Relaxed structures: Pm-3m ZrRu(110) on Pm-3m HoRh(110)

1 cell of ZrRu(110) on 1 of HoRh(110), with [001] along [001]; the film is strained by +3.7% and +3.7% in the plane and −3.5% along its normal. The learned potential PET-MAD placed the film on the substrate, for up to three pairs of terminations. DFT then relaxed up to 6 Å on each side of the interface, with the rest of the substrate held and the rest of the film rigid, and the same atoms of each slab alone.

The interface (5 Ho, 5 Rh, 5 Ru and 5 Zr atoms), relaxed in r2SCAN+rVV10:
20
Lattice="3.3742 0 0 0 4.7719 0 0 0 34.56" pbc="T T F"
Ho 0.001 4.771 6.805
Rh 1.69 2.378 7.072
Rh 1.688 4.769 9.21
Ho 0.002 2.384 9.295
Ho 0 0 11.71
Rh 1.687 2.386 11.71
Ho 3.374 2.385 14.078
Rh 1.687 4.771 14.091
Ho 0 4.77 16.457
Rh 1.687 2.384 16.578
Zr 0 2.384 18.782
Ru 1.687 4.769 18.848
Ru 1.687 2.383 21.005
Zr 0 4.769 21.015
Zr 0 2.383 23.225
Ru 1.687 4.769 23.225
Ru 1.687 2.382 25.481
Zr 0.007 4.77 25.486
Ru 1.694 4.766 27.496
Zr 0.006 2.385 27.678

The slab of Pm-3m HoRh(110) alone (5 Ho and 5 Rh atoms), relaxed in r2SCAN+rVV10:
10
Lattice="3.3742 0 0 0 4.7719 0 0 0 23.04" pbc="T T F"
Ho 0.001 4.771 6.612
Rh 1.69 2.378 6.879
Rh 1.688 4.769 9.017
Ho 0.002 2.384 9.103
Ho 0 0 11.517
Rh 1.687 2.386 11.517
Rh 1.686 0.001 13.937
Ho 3.374 2.386 13.901
Rh 1.687 2.386 16.066
Ho 0 0.001 16.33

The strained slab of Pm-3m ZrRu(110) alone (5 Ru and 5 Zr atoms), relaxed in r2SCAN+rVV10:
10
Lattice="3.3742 0 0 0 4.7719 0 0 0 22.4" pbc="T T F"
Zr 3.374 2.323 6.77
Ru 1.685 0.14 6.951
Ru 1.684 2.387 8.994
Zr 3.372 4.763 8.972
Zr 3.373 2.38 11.206
Ru 1.685 4.766 11.206
Ru 1.685 2.379 13.462
Zr 0.005 4.767 13.467
Ru 1.692 4.763 15.478
Zr 0.004 2.382 15.659
